Relaxed structures from a DFT study of interstitial Mn in SiC (P63mc)

They can include metastable forms and reference structures, such as a clean host or a free molecule. Learned potentials proposed many of the starting structures, and made any amorphous part.

A periodic cell (C48MnSi48, charge +3, atomic moments summing to 1.8 μB), relaxed in r2SCAN:
97
Lattice="0 0 10.0772 9.2335 5.3309 0 0 10.6619 0" pbc="T T T"
Si 0.006 5.324 -0.001
Si 4.623 7.987 -0.001
C 4.71 13.37 1.847
C 1.539 2.639 1.923
C 0 5.305 1.891
C 3.09 5.304 1.891
C 6.18 5.336 1.892
C 1.545 7.885 1.853
C 4.605 7.991 1.891
C 7.611 8.039 1.853
C 0.038 10.672 1.932
C 3.066 10.658 1.923
C 6.149 10.67 1.89
C 7.722 13.329 1.892
Si 9.073 7.208 2.431
Si 1.554 9.567 2.431
Si 3.248 12.526 2.403
Si 1.543 4.455 2.547
Si 4.644 4.463 2.524
Si 3.1 7.066 2.525
Si 6.125 7.101 2.525
Si 4.641 9.754 2.548
Si 7.679 9.796 2.525
Si 6.197 12.436 2.523
Si 9.223 12.399 2.525
Si 7.69 15.091 2.551
Mn 1.583 11.566 3.338
C 0.018 1.758 4.407
C 4.616 4.431 4.413
C 1.546 4.459 4.427
C 0.005 7.107 4.415
C 3.085 7.108 4.416
C 6.166 7.096 4.415
C 1.542 9.782 4.407
C 4.644 9.756 4.427
C 7.708 9.764 4.416
C 3.064 12.42 4.405
C 6.155 12.427 4.413
C 7.683 15.087 4.43
Si 1.533 2.744 5.108
Si 3.093 5.334 5.058
Si 6.152 5.324 5.058
Si 1.545 7.963 5.054
Si 4.628 7.976 5.059
Si 7.678 8.002 5.053
Si 3.152 10.601 5.108
Si 6.176 10.657 5.058
Si 9.232 10.666 5.059
Si 4.647 13.334 5.054
Si 7.697 13.311 5.058
Si 9.176 15.948 5.102
C 0.004 5.325 6.936
C 3.088 5.324 6.934
C 6.161 5.324 6.935
C 1.546 7.998 6.931
C 4.623 7.986 6.936
C 7.709 7.985 6.93
C 6.165 10.656 6.934
C 4.616 13.315 6.929
C 7.702 13.318 6.935
C 1.544 2.659 6.952
C 0.004 10.653 6.951
C 3.085 10.653 6.953
Si 0 3.556 7.571
Si 3.091 3.555 7.568
Si 1.547 6.205 7.556
Si 4.625 6.211 7.57
Si 7.694 6.211 7.57
Si 0.002 8.872 7.57
Si 3.09 8.867 7.571
Si 6.157 8.881 7.556
Si 1.543 11.541 7.563
Si 4.635 11.543 7.569
Si 7.702 11.544 7.57
Si 6.17 14.212 7.557
C 1.547 6.2 9.445
C 6.153 8.884 9.445
C 6.178 14.217 9.444
C 0.006 3.545 9.467
C 3.089 3.545 9.464
C 4.626 6.212 9.463
C 7.706 6.217 9.468
C 0.013 8.88 9.468
C 3.083 8.877 9.468
C 1.55 11.545 9.454
C 4.626 11.547 9.465
C 7.704 11.545 9.463
Si 1.546 7.963 10.04
Si 7.679 8.002 10.041
Si 4.649 13.335 10.034
Si 1.547 2.651 10.052
Si 3.087 5.324 10.075
Si 6.164 5.326 10.076
Si 0.019 10.662 10.058
Si 3.079 10.659 10.052
Si 6.165 10.656 10.075
Si 7.705 13.32 10.076

A periodic cell (C48MnSi48, charge +3, atomic moments summing to 3.5 μB), relaxed in r2SCAN:
97
Lattice="0 0 10.0772 9.2335 5.3309 0 0 10.6619 0" pbc="T T T"
C 4.698 2.712 1.846
C 1.535 7.912 1.85
C 1.536 2.64 1.914
C 3.076 5.313 1.888
C 6.158 5.342 1.883
C 9.209 5.317 1.864
C 4.597 7.998 1.885
C 7.619 8.035 1.85
C 9.226 10.643 1.885
C 3.056 10.672 1.912
C 6.14 10.669 1.887
C 7.705 13.323 1.883
Si 3.228 1.863 2.394
Si 9.086 7.153 2.383
Si 1.505 9.624 2.383
Si 7.668 4.427 2.517
Si 1.533 4.454 2.533
Si 4.629 4.47 2.517
Si 3.086 7.082 2.514
Si 6.121 7.107 2.515
Si 4.624 9.762 2.533
Si 7.676 9.793 2.514
Si 6.185 12.435 2.517
Si 9.216 12.409 2.515
Mn 1.566 0.905 3.558
C 0 1.768 4.406
C 3.125 1.804 4.43
C 4.614 4.45 4.407
C 7.669 4.427 4.41
C 1.54 4.474 4.419
C -0.001 7.115 4.408
C 3.082 7.121 4.407
C 6.161 7.104 4.407
C 1.533 9.779 4.405
C 4.645 9.759 4.418
C 7.707 9.771 4.407
C 6.161 12.433 4.407
Si 6.141 5.335 5.048
Si 7.691 13.312 5.048
Si 4.664 2.692 5.06
Si 1.551 2.779 5.126
Si 3.088 5.344 5.051
Si 9.132 5.273 5.124
Si 1.537 7.957 5.053
Si 4.623 7.985 5.051
Si 7.659 8.015 5.053
Si 3.183 10.616 5.126
Si 6.173 10.664 5.051
Si 9.227 10.673 5.051
C 4.623 2.668 6.935
C 3.081 5.332 6.928
C 6.154 5.333 6.924
C 1.54 8.002 6.924
C 4.617 7.992 6.928
C 7.7 7.994 6.924
C 6.159 10.663 6.928
C 9.231 10.664 6.928
C 7.696 13.324 6.924
C 1.54 2.67 6.958
C 9.227 5.326 6.956
C 3.083 10.66 6.958
Si 1.539 0.887 7.561
Si 3.093 3.564 7.569
Si 6.169 3.561 7.556
Si 1.54 6.209 7.554
Si 4.618 6.218 7.565
Si 7.676 6.224 7.567
Si 3.084 8.87 7.569
Si 6.147 8.89 7.554
Si 9.225 8.896 7.569
Si 4.634 11.557 7.569
Si 7.694 11.55 7.565
Si 9.229 14.196 7.567
C 1.532 0.883 9.448
C 6.173 3.563 9.441
C 1.537 6.204 9.441
C 6.141 8.89 9.44
C 3.082 3.55 9.463
C 4.613 6.217 9.455
C 7.687 6.225 9.451
C 0.001 8.874 9.451
C 3.073 8.881 9.462
C 9.228 8.881 9.462
C 7.691 11.547 9.455
C 4.616 11.555 9.462
Si 1.536 2.656 10.047
Si 4.644 2.681 10.036
Si 9.219 5.322 10.034
Si 1.535 7.968 10.036
Si 7.668 8.007 10.036
Si 3.069 10.664 10.047
Si 3.076 5.329 10.073
Si 6.15 5.333 10.07
Si 4.613 7.992 10.072
Si 6.154 10.66 10.073
Si 9.228 10.66 10.072
Si 7.694 13.32 10.07

A periodic cell (C48MnSi48, charge +1), relaxed in r2SCAN:
97
Lattice="0 0 10.0772 9.2335 5.3309 0 0 10.6619 0" pbc="T T T"
Si 1.531 2.65 0.015
Si 3.072 5.322 0.015
Si 6.151 5.327 0.015
Si 4.605 7.99 0.015
Si 0 10.66 0.014
Si 3.063 10.659 0.015
Si 6.146 10.658 0.015
Si 9.224 10.652 0.014
Si 7.691 13.322 0.015
C 1.528 2.656 1.93
C 4.677 2.699 1.87
C 3.076 5.31 1.905
C 6.157 5.336 1.905
C 1.53 7.909 1.87
C 4.595 7.989 1.905
C 7.617 8.029 1.871
C 9.218 10.643 1.904
C 3.065 10.656 1.93
C 6.14 10.667 1.905
C 7.7 13.322 1.905
C 9.229 15.988 1.928
Si 3.214 1.855 2.496
Si 4.626 4.458 2.539
Si 3.079 7.074 2.537
Si 6.119 7.105 2.538
Si 9.078 7.184 2.495
Si 1.53 9.597 2.494
Si 7.668 9.788 2.538
Si 6.173 12.436 2.538
Si 9.214 12.406 2.538
Si 1.529 4.443 2.554
Si 4.613 9.763 2.554
Si 7.681 15.094 2.554
Mn 1.529 0.882 3.264
C 1.531 4.448 4.438
C 4.611 4.436 4.431
C 3.068 7.1 4.43
C 6.145 7.102 4.431
C 9.199 7.117 4.444
C 1.531 9.737 4.443
C 4.618 9.761 4.437
C 7.684 9.766 4.43
C 3.096 12.447 4.445
C 6.149 12.432 4.43
C 9.226 12.43 4.43
C 7.677 15.091 4.438
Si 1.532 2.695 5.08
Si 3.076 5.326 5.061
Si 6.145 5.327 5.062
Si 1.531 7.978 5.063
Si 4.607 7.985 5.061
Si 7.675 7.996 5.064
Si 3.1 10.638 5.079
Si 6.152 10.658 5.062
Si 9.22 10.656 5.061
Si 4.621 13.327 5.066
Si 7.688 13.315 5.062
Si 9.196 15.969 5.08
C 3.073 5.322 6.944
C 6.148 5.327 6.945
C 1.532 7.985 6.947
C 4.606 7.988 6.944
C 7.683 7.992 6.949
C 6.148 10.659 6.945
C 9.223 10.653 6.944
C 4.613 13.323 6.95
C 7.69 13.32 6.945
C 1.532 2.658 6.953
C 3.07 10.656 6.952
C 9.228 15.987 6.952
Si 3.074 3.549 7.578
Si 1.532 6.203 7.571
Si 4.609 6.213 7.577
Si 7.685 6.214 7.576
Si 3.071 8.876 7.576
Si 6.14 8.884 7.571
Si 9.224 8.88 7.577
Si 1.533 11.544 7.576
Si 4.612 11.546 7.578
Si 7.688 11.544 7.577
Si 6.157 14.214 7.572
Si 9.227 14.206 7.576
C 3.074 3.545 9.476
C 1.532 6.2 9.46
C 4.611 6.213 9.472
C 7.69 6.217 9.474
C 3.068 8.878 9.474
C 6.137 8.886 9.46
C 9.225 8.876 9.474
C 1.533 11.544 9.471
C 4.609 11.547 9.475
C 7.688 11.545 9.473
C 6.161 14.216 9.461
C 9.231 14.21 9.473
Si 1.531 7.969 10.064
Si 7.669 8 10.064
Si 4.628 13.331 10.064

A periodic cell (C48MnSi48, charge +1, atomic moments summing to 1.8 μB), relaxed in r2SCAN:
97
Lattice="0 0 10.0772 9.2335 5.3309 0 0 10.6619 0" pbc="T T T"
Si 1.526 2.654 0.006
Si 3.069 5.321 0.016
Si 6.145 5.331 0.014
Si 4.603 7.99 0.016
Si 3.055 10.662 0.012
Si 6.143 10.656 0.017
Si 9.22 10.652 0.014
Si 7.689 13.317 0.014
C 1.531 2.665 1.912
C 3.074 5.315 1.906
C 6.146 5.338 1.903
C 1.528 7.918 1.875
C 4.596 7.991 1.906
C 7.629 8.021 1.876
C 9.217 10.644 1.904
C 3.063 10.659 1.933
C 6.138 10.662 1.907
C 7.697 13.312 1.903
C 4.685 13.365 1.871
C 9.185 15.963 1.879
Si 3.209 1.863 2.456
Si 1.527 4.444 2.545
Si 4.621 4.461 2.54
Si 3.076 7.081 2.538
Si 6.123 7.105 2.536
Si 9.1 7.144 2.471
Si 1.495 9.627 2.461
Si 7.672 9.781 2.536
Si 6.174 12.43 2.54
Si 9.213 12.408 2.538
Si 7.665 15.086 2.534
Si 4.611 9.761 2.552
Mn 1.582 11.551 3.388
C 4.615 4.444 4.43
C 1.531 4.45 4.433
C 3.073 7.102 4.429
C 6.152 7.105 4.429
C 9.212 7.099 4.449
C 4.62 9.76 4.436
C 7.689 9.765 4.428
C 6.158 12.431 4.43
C 9.228 12.429 4.429
C 7.671 15.088 4.429
C 3.125 1.809 4.476
C 1.516 9.736 4.458
Si 1.549 2.712 5.093
Si 3.077 5.327 5.06
Si 6.146 5.331 5.058
Si 1.533 7.971 5.066
Si 4.612 7.985 5.061
Si 7.682 7.995 5.063
Si 3.118 10.64 5.091
Si 6.155 10.658 5.061
Si 9.223 10.657 5.059
Si 4.642 13.34 5.077
Si 7.692 13.314 5.058
Si 9.178 15.951 5.096
C 3.073 5.323 6.943
C 6.148 5.329 6.941
C 1.533 7.985 6.949
C 4.607 7.989 6.944
C 7.687 7.992 6.944
C 6.148 10.658 6.945
C 9.223 10.654 6.943
C 7.691 13.319 6.941
C 1.532 2.663 6.96
C 3.073 10.655 6.961
C 4.621 13.327 6.959
C 9.22 15.982 6.96
Si 3.079 3.551 7.58
Si 1.532 6.203 7.571
Si 4.609 6.213 7.576
Si 7.679 6.217 7.576
Si 3.072 8.874 7.58
Si 6.143 8.882 7.571
Si 9.223 8.883 7.578
Si 1.53 11.544 7.573
Si 4.616 11.548 7.581
Si 7.687 11.544 7.576
Si 6.163 14.217 7.574
Si 9.226 14.2 7.577
C 1.522 0.881 9.468
C 3.074 3.545 9.476
C 6.165 3.558 9.462
C 1.53 6.199 9.461
C 4.605 6.214 9.471
C 7.678 6.221 9.464
C 3.065 8.878 9.477
C 6.137 8.884 9.462
C 9.219 8.879 9.471
C 4.606 11.549 9.479
C 7.683 11.542 9.471
C 9.228 14.2 9.467
Si 4.631 2.673 10.063
Si 9.211 5.319 10.071
Si 1.528 7.968 10.065
Si 7.668 7.998 10.067

A periodic cell (C48MnSi48, charge -1, atomic moments summing to 1.6 μB), relaxed in r2SCAN:
97
Lattice="0 0 10.0772 9.2335 5.3309 0 0 10.6619 0" pbc="T T T"
Si 4.597 2.655 0.015
Si 3.074 5.334 0.018
Si 6.141 5.326 0.012
Si 1.535 8.003 0.012
Si 4.618 7.992 0.018
Si 7.697 7.991 0.013
Si 6.155 10.658 0.018
Si 9.23 10.666 0.018
Si 7.682 13.318 0.012
Mn 1.459 0.845 1.319
C 4.624 2.671 1.899
C 1.542 2.806 1.942
C 6.141 5.326 1.899
C 3.087 5.351 1.901
C 1.546 7.966 1.898
C 4.636 7.984 1.902
C 7.671 8.018 1.898
C 3.2 10.596 1.942
C 6.177 10.66 1.901
C 9.231 10.686 1.903
C 7.682 13.318 1.899
C 9.14 15.937 1.917
Si 4.603 4.444 2.527
Si 7.664 4.425 2.532
Si 1.543 4.486 2.536
Si 3.095 7.112 2.528
Si 6.157 7.097 2.527
Si 4.656 9.757 2.536
Si 7.705 9.787 2.529
Si 6.149 12.428 2.526
Si 9.224 12.447 2.527
Si 3.1 1.79 2.551
Si 9.194 7.204 2.584
Si 1.601 9.695 2.581
C 3.078 1.778 4.429
C 4.609 4.441 4.423
C 7.679 4.434 4.424
C 1.54 4.474 4.431
C 3.084 7.115 4.426
C 6.16 7.102 4.426
C 9.226 7.12 4.447
C 1.545 9.762 4.446
C 4.644 9.76 4.431
C 7.703 9.777 4.426
C 6.15 12.435 4.423
C 9.23 12.447 4.425
Si 1.541 2.687 5.034
Si 4.613 2.664 5.05
Si 6.15 5.327 5.047
Si 9.226 5.327 5.029
Si 3.097 10.654 5.034
Si 7.687 13.325 5.047
Si 0.003 5.341 5.053
Si 3.078 5.34 5.053
Si 1.543 7.991 5.059
Si 4.626 7.995 5.053
Si 7.691 8.004 5.059
Si 6.163 10.659 5.053
C 1.538 2.678 6.912
C 4.614 2.665 6.934
C 3.079 5.333 6.939
C 6.146 5.328 6.932
C 9.223 5.326 6.912
C 1.539 7.989 6.938
C 4.617 7.994 6.94
C 7.688 8.001 6.938
C 3.087 10.655 6.913
C 6.158 10.662 6.939
C 9.231 10.664 6.94
C 7.687 13.322 6.931
Si 1.543 0.891 7.527
Si 0 3.553 7.566
Si 3.075 3.554 7.564
Si 6.152 3.552 7.569
Si 1.539 6.217 7.575
Si 4.614 6.22 7.573
Si 7.686 6.22 7.551
Si 3.077 8.886 7.566
Si 6.153 8.887 7.575
Si 4.615 11.549 7.564
Si 7.693 11.549 7.573
Si 9.23 14.209 7.55
C 1.526 0.881 9.329
C 7.663 6.221 9.438
C 9.219 14.187 9.437
C 6.147 3.549 9.464
C 3.08 3.562 9.454
C 1.537 6.219 9.466
C 4.612 6.218 9.464
C 3.08 8.873 9.458
C 6.154 8.884 9.466
C 9.223 8.893 9.458
C 4.624 11.549 9.455
C 7.691 11.547 9.464
Si 9.184 5.302 9.985
Si 1.534 2.698 10.074
Si 3.102 10.642 10.075

A periodic cell (C48MnSi48, charge -3), relaxed in r2SCAN:
97
Lattice="0 0 10.0772 9.2335 5.3309 0 0 10.6619 0" pbc="T T T"
Si 4.586 2.649 0.023
Si 1.539 2.681 0.003
Si 0.003 5.335 0.021
Si 3.072 5.336 0.022
Si 6.152 5.327 0.022
Si 9.217 5.323 0.007
Si 1.538 8.031 0.021
Si 4.621 7.999 0.021
Si 7.722 7.98 0.021
Si 3.09 10.656 0.003
Si 6.156 10.655 0.022
Si 7.688 13.329 0.022
Mn 1.534 0.886 1.274
C 4.631 2.674 1.903
C 6.125 5.322 1.906
C 3.078 5.358 1.905
C 1.537 7.983 1.9
C 4.638 7.981 1.904
C 7.682 8.002 1.899
C 6.179 10.649 1.905
C 9.23 10.689 1.904
C 7.672 13.307 1.905
C 1.546 2.806 1.956
C 9.105 5.256 1.958
C 3.201 10.599 1.957
Si 3.094 1.788 2.539
Si 4.594 4.444 2.524
Si 7.665 4.426 2.529
Si 1.534 4.467 2.526
Si 3.085 7.125 2.521
Si 6.163 7.09 2.522
Si 9.211 7.113 2.536
Si 1.531 9.752 2.536
Si 4.635 9.759 2.526
Si 7.713 9.771 2.521
Si 6.145 12.419 2.523
Si 9.221 12.455 2.522
C 3.081 1.779 4.431
C 4.601 4.441 4.426
C 7.657 4.421 4.43
C 1.537 4.481 4.428
C 3.082 7.119 4.425
C 6.161 7.096 4.426
C 9.226 7.109 4.428
C 1.536 9.767 4.428
C 4.649 9.754 4.427
C 7.706 9.771 4.425
C 6.146 12.427 4.426
C 9.225 12.45 4.426
Si 1.537 2.682 5.015
Si 0.004 5.342 5.05
Si 3.071 5.343 5.05
Si 9.217 5.321 5.015
Si 1.538 8.006 5.049
Si 4.628 7.995 5.05
Si 7.702 7.991 5.049
Si 3.091 10.652 5.015
Si 6.162 10.65 5.05
Si 4.607 2.66 5.05
Si 6.146 5.32 5.051
Si 7.68 13.325 5.051
C 1.536 2.679 6.897
C 4.615 2.665 6.935
C 3.077 5.337 6.938
C 6.146 5.328 6.939
C 9.219 5.323 6.897
C 1.538 7.994 6.935
C 4.62 7.992 6.938
C 7.691 7.997 6.935
C 3.088 10.654 6.897
C 6.161 10.66 6.938
C 9.23 10.668 6.938
C 7.687 13.322 6.939
Si 1.537 0.888 7.535
Si 0.005 3.551 7.567
Si 3.07 3.55 7.567
Si 6.151 3.552 7.58
Si 1.538 6.224 7.579
Si 4.615 6.22 7.581
Si 7.699 6.216 7.567
Si 3.077 8.892 7.567
Si 6.158 8.883 7.578
Si 4.609 11.546 7.567
Si 7.694 11.55 7.581
Si 9.232 14.222 7.567
C 1.542 0.892 9.302
C 6.146 3.549 9.47
C 3.083 3.573 9.451
C 1.539 6.232 9.469
C 4.616 6.221 9.469
C 7.677 6.215 9.45
C 3.09 8.874 9.452
C 6.166 8.88 9.468
C 9.229 8.902 9.451
C 4.635 11.547 9.451
C 7.694 11.551 9.469
C 9.221 14.204 9.45

A periodic cell (C48MnSi48, charge +5), relaxed in r2SCAN:
97
Lattice="0 0 10.0772 9.2335 5.3309 0 0 10.6619 0" pbc="T T T"
Si 3.079 5.347 0.001
Si 6.157 5.346 0.004
Si 4.623 8.001 0
Si 6.161 10.67 0
Si 9.23 10.679 0
Si 7.699 13.336 0.005
C 0.016 0.018 1.922
C 1.53 2.653 1.941
C 4.71 2.73 1.852
C 3.081 5.327 1.892
C 6.169 5.351 1.893
C 1.536 7.936 1.866
C 4.601 8.008 1.889
C 7.634 8.039 1.865
C 3.054 10.675 1.939
C 6.145 10.683 1.89
C 9.228 10.656 1.89
C 7.709 13.344 1.895
Si 3.215 1.867 2.193
Si 9.092 7.169 2.442
Si 1.514 9.635 2.441
Si 1.537 4.486 2.542
Si 4.63 4.488 2.523
Si 3.088 7.098 2.518
Si 6.129 7.121 2.518
Si 4.645 9.764 2.541
Si 7.681 9.803 2.518
Si 6.192 12.443 2.522
Si 9.221 12.424 2.518
Si 7.678 4.443 2.55
Mn 1.734 1.01 3.494
C 0.022 1.746 4.403
C 7.675 4.441 4.43
C 1.533 4.482 4.422
C 4.603 4.453 4.411
C 3.077 7.124 4.411
C 6.159 7.109 4.41
C 1.515 9.822 4.403
C 4.641 9.763 4.42
C 7.7 9.78 4.411
C 6.148 12.437 4.41
C 9.227 12.457 4.41
C 3.065 1.78 4.465
Si 4.668 2.706 5.074
Si 1.46 2.799 5.133
Si 6.144 5.337 5.063
Si 9.155 5.296 5.123
Si 3.081 5.35 5.063
Si 1.534 7.961 5.053
Si 4.618 7.975 5.062
Si 7.652 8.024 5.054
Si 3.146 10.54 5.131
Si 6.165 10.671 5.062
Si 9.206 10.69 5.063
Si 7.684 13.331 5.063
C 4.612 2.673 6.94
C 3.077 5.342 6.933
C 6.152 5.343 6.933
C 1.536 8.017 6.926
C 4.617 7.999 6.933
C 7.703 7.997 6.926
C 6.157 10.671 6.933
C 9.228 10.674 6.935
C 7.695 13.333 6.934
C 1.537 2.673 6.96
C 9.222 5.334 6.962
C 3.075 10.671 6.959
Si 1.52 0.887 7.571
Si 3.083 3.578 7.573
Si 6.17 3.572 7.562
Si 1.534 6.217 7.563
Si 4.614 6.223 7.577
Si 7.679 6.226 7.581
Si 3.079 8.862 7.574
Si 6.143 8.897 7.561
Si 9.206 8.911 7.576
Si 4.631 11.558 7.571
Si 7.688 11.561 7.577
Si 9.224 14.214 7.581
C 6.174 3.575 9.444
C 1.537 6.22 9.447
C 6.148 8.899 9.445
C 1.533 0.894 9.457
C 3.077 3.56 9.468
C 4.616 6.227 9.463
C 7.694 6.233 9.47
C 0.002 8.892 9.47
C 3.072 8.888 9.466
C 9.227 8.893 9.468
C 4.612 11.562 9.466
C 7.691 11.562 9.463
Si 1.529 2.666 10.031
Si 4.65 2.695 10.016
Si 3.066 10.666 10.03
Si 9.232 5.339 10.06
Si 1.534 7.983 10.054
Si 7.672 8.014 10.054

A periodic cell (C48MnSi48, charge +5, atomic moments summing to 3.3 μB), relaxed in r2SCAN:
97
Lattice="0 0 10.0772 9.2335 5.3309 0 0 10.6619 0" pbc="T T T"
Si 0.003 5.343 0.008
Si 3.087 5.342 0.007
Si 6.163 5.347 0.005
Si 4.622 8.006 0.009
Si 6.163 10.677 0.007
Si 7.704 13.338 0.005
C 4.706 2.727 1.848
C 0.025 0.025 1.93
C 1.537 2.646 1.928
C 3.083 5.32 1.893
C 6.173 5.355 1.891
C 1.539 7.901 1.853
C 4.595 8.012 1.894
C 7.603 8.059 1.853
C 9.228 10.65 1.893
C 3.051 10.684 1.928
C 6.141 10.686 1.893
C 7.716 13.345 1.891
Si 3.241 1.883 2.391
Si 9.067 7.214 2.398
Si 1.538 9.592 2.395
Si 7.677 4.442 2.55
Si 4.638 4.483 2.525
Si 3.096 7.085 2.526
Si 6.118 7.121 2.526
Si 7.675 9.816 2.526
Si 9.218 12.414 2.526
Si 6.193 12.452 2.524
Si 1.541 4.473 2.551
Si 4.635 9.774 2.551
Mn 1.538 0.895 3.453
C 0.021 1.774 4.399
C 3.047 1.769 4.4
C 4.604 4.448 4.411
C 7.667 4.437 4.426
C 1.536 4.481 4.427
C 3.08 7.13 4.415
C 6.159 7.11 4.414
C 1.539 9.808 4.4
C 4.641 9.767 4.427
C 7.704 9.78 4.415
C 6.145 12.439 4.411
C 9.228 12.456 4.414
Si 4.647 2.694 5.053
Si 1.531 2.784 5.125
Si 6.136 5.34 5.058
Si 9.137 5.285 5.124
Si 3.081 5.354 5.059
Si 1.535 7.96 5.059
Si 4.62 7.991 5.061
Si 7.651 8.027 5.059
Si 3.169 10.612 5.126
Si 6.168 10.67 5.059
Si 9.221 10.684 5.061
Si 7.683 13.322 5.058
C 4.608 2.67 6.925
C 3.082 5.341 6.934
C 6.153 5.342 6.931
C 1.539 8.014 6.93
C 4.615 8.002 6.936
C 7.701 8.002 6.93
C 6.158 10.675 6.934
C 9.23 10.672 6.936
C 7.695 13.334 6.932
C 1.537 2.678 6.958
C 9.231 5.34 6.957
C 3.079 10.669 6.958
Si 1.535 0.897 7.565
Si 3.079 3.572 7.574
Si 6.158 3.566 7.559
Si 1.533 6.218 7.56
Si 4.611 6.226 7.576
Si 7.677 6.229 7.574
Si 3.078 8.88 7.577
Si 6.142 8.897 7.561
Si 9.22 8.903 7.577
Si 4.625 11.559 7.574
Si 7.688 11.559 7.577
Si 9.223 14.212 7.574
C 1.542 0.899 9.45
C 6.172 3.573 9.439
C 1.54 6.212 9.443
C 6.141 8.903 9.444
C 3.083 3.56 9.465
C 4.617 6.229 9.462
C 7.698 6.236 9.466
C 0.008 8.894 9.466
C 3.075 8.892 9.469
C 9.23 8.892 9.469
C 4.617 11.566 9.466
C 7.695 11.561 9.462
Si 4.651 2.694 10.039
Si 1.546 7.975 10.043
Si 7.672 8.026 10.044
Si 3.076 10.678 10.05
Si 0.014 0.018 10.051
Si 1.543 2.669 10.05

A periodic cell (C48MnSi48, charge -2, atomic moments summing to 0.9 μB), relaxed in r2SCAN:
97
Lattice="0 0 10.0772 9.2335 5.3309 0 0 10.6619 0" pbc="T T T"
Si 4.597 2.655 0.02
Si 0.003 5.333 0.02
Si 3.076 5.335 0.019
Si 6.151 5.329 0.018
Si 1.539 8.015 0.018
Si 4.619 8 0.02
Si 7.709 7.989 0.018
Si 6.157 10.66 0.02
Si 7.69 13.325 0.017
Mn 1.508 0.873 1.3
C 4.62 2.668 1.904
C 1.534 2.81 1.934
C 6.134 5.327 1.904
C 0 5.356 1.904
C 3.085 5.357 1.903
C 1.542 7.986 1.905
C 4.638 7.985 1.904
C 7.686 8.004 1.905
C 3.201 10.587 1.937
C 6.181 10.655 1.903
C 7.68 13.311 1.903
C 9.115 15.92 1.891
Si 4.599 4.443 2.527
Si 7.666 4.426 2.522
Si 1.542 4.478 2.529
Si 3.089 7.122 2.526
Si 6.16 7.095 2.526
Si 4.647 9.759 2.529
Si 7.712 9.777 2.526
Si 3.083 12.44 2.549
Si 6.147 12.424 2.526
Si 9.224 12.451 2.526
Si 9.223 7.151 2.576
Si 1.568 9.746 2.576
C 3.078 1.778 4.433
C 4.604 4.441 4.425
C 7.663 4.425 4.423
C 1.537 4.474 4.429
C 3.081 7.116 4.426
C 6.158 7.099 4.427
C 9.221 7.109 4.445
C 1.533 9.763 4.445
C 4.642 9.757 4.429
C 7.702 9.774 4.426
C 6.147 12.43 4.425
C 9.226 12.446 4.427
Si 1.537 2.681 5.028
Si 4.609 2.662 5.05
Si 6.147 5.322 5.049
Si 9.214 5.32 5.027
Si 3.09 10.654 5.028
Si 7.682 13.325 5.049
Si 0.002 5.339 5.052
Si 3.073 5.34 5.051
Si 1.538 7.995 5.055
Si 4.625 7.995 5.053
Si 7.692 7.997 5.056
Si 6.16 10.654 5.051
C 1.535 2.676 6.907
C 4.616 2.666 6.933
C 3.077 5.335 6.938
C 6.146 5.329 6.936
C 9.216 5.322 6.904
C 1.539 7.99 6.936
C 4.618 7.993 6.941
C 7.688 8 6.936
C 3.085 10.654 6.908
C 6.158 10.66 6.938
C 9.23 10.665 6.941
C 7.687 13.321 6.935
Si 1.533 0.885 7.533
Si 0.001 3.551 7.567
Si 3.074 3.551 7.563
Si 6.152 3.553 7.574
Si 1.539 6.22 7.577
Si 4.614 6.22 7.577
Si 7.691 6.22 7.559
Si 3.076 8.888 7.567
Si 6.155 8.886 7.578
Si 4.612 11.549 7.563
Si 7.693 11.549 7.577
Si 9.232 14.213 7.558
C 1.529 0.882 9.315
C 3.09 3.569 9.448
C 7.67 6.226 9.441
C 4.635 11.554 9.448
C 9.227 14.192 9.44
C 6.151 3.552 9.468
C 1.541 6.225 9.469
C 4.616 6.222 9.466
C 3.085 8.877 9.455
C 6.161 8.885 9.47
C 9.229 8.896 9.455
C 7.696 11.549 9.466
Si 9.184 5.304 10.04
Si 1.547 2.688 10.068
Si 3.102 10.66 10.069
